Relaxed structures from a DFT study of the recoil ejection of Br from the surface of Si(100)-(2×1), with one H on each dimer atom, then modified (H replaced by Br: 5.1 per nm²)

They can include metastable forms, forms that only their symmetry keeps from distorting, and reference structures, such as a clean host or a free molecule. Many lattices were held, and may come from another functional. Learned potentials proposed many of the starting structures, and made any amorphous part.

A slab (6 Br, 18 H and 56 Si atoms), relaxed in r2SCAN with the first 32 atoms held:
80
Lattice="10.8715 0 0 0 10.8715 0 0 0 25" pbc="T T F"
H 0.806 0.806 2.006
H 6.239 0.804 2
H 1.912 1.912 2.006
H 7.35 1.914 2
H 3.524 3.524 2.006
H 8.957 3.522 2
H 4.63 4.63 2.006
H 10.068 4.632 2
H 0.804 6.239 2
H 6.242 6.242 2.006
H 7.348 7.348 2.006
H 1.914 7.35 2
H 3.522 8.957 2
H 8.959 8.959 2.006
H 4.632 10.068 2
H 10.066 10.066 2.006
Si 0 0 2.928
Si 5.436 0 2.928
Si 2.718 2.718 2.928
Si 8.154 2.718 2.928
Si 0 5.436 2.928
Si 5.436 5.436 2.928
Si 2.718 8.154 2.928
Si 8.154 8.154 2.928
Si 4.077 1.359 4.287
Si 9.513 1.359 4.287
Si 1.359 4.077 4.287
Si 6.795 4.077 4.287
Si 4.077 6.795 4.287
Si 9.513 6.795 4.287
Si 1.359 9.513 4.287
Si 6.795 9.513 4.287
Si 8.129 0.025 5.639
Si 5.455 2.699 5.645
Si 10.85 2.742 5.644
Si 8.176 5.412 5.644
Si 2.699 5.455 5.645
Si 0.025 8.129 5.639
Si 5.412 8.176 5.643
Si 2.742 10.85 5.644
Si 1.36 1.361 6.918
Si 4.077 4.077 6.934
Si 6.794 6.794 6.918
Si 9.513 9.513 6.905
Si 6.792 1.362 7.077
Si 9.513 4.077 7.084
Si 1.362 6.792 7.077
Si 4.077 9.513 7.084
Si 8.155 8.156 8.222
Si 10.869 10.87 8.223
Si 2.713 2.714 8.253
Si 5.44 5.441 8.253
Si 5.441 0 8.479
Si 8.154 2.713 8.478
Si 0 5.442 8.479
Si 2.712 8.154 8.478
Si 9.574 1.267 9.712
Si 4.01 1.42 9.734
Si 1.42 4.011 9.735
Si 6.733 4.144 9.734
Si 4.144 6.734 9.735
Si 9.451 6.887 9.71
Si 6.887 9.452 9.711
Si 1.267 9.574 9.711
Si 2.197 0.489 10.918
Si 0.49 2.197 10.919
Si 4.935 3.219 10.942
Si 3.219 4.935 10.942
Si 7.665 5.957 10.918
Si 5.957 7.664 10.919
Si 10.364 8.661 10.964
Si 8.661 10.364 10.965
H 10.759 8.265 12.342
H 8.267 10.759 12.343
Br 5.521 2.632 13.012
Br 10.761 2.624 13.023
Br 2.636 5.519 13.014
Br 8.268 5.527 13.021
Br 5.53 8.265 13.023
Br 2.627 10.758 13.021
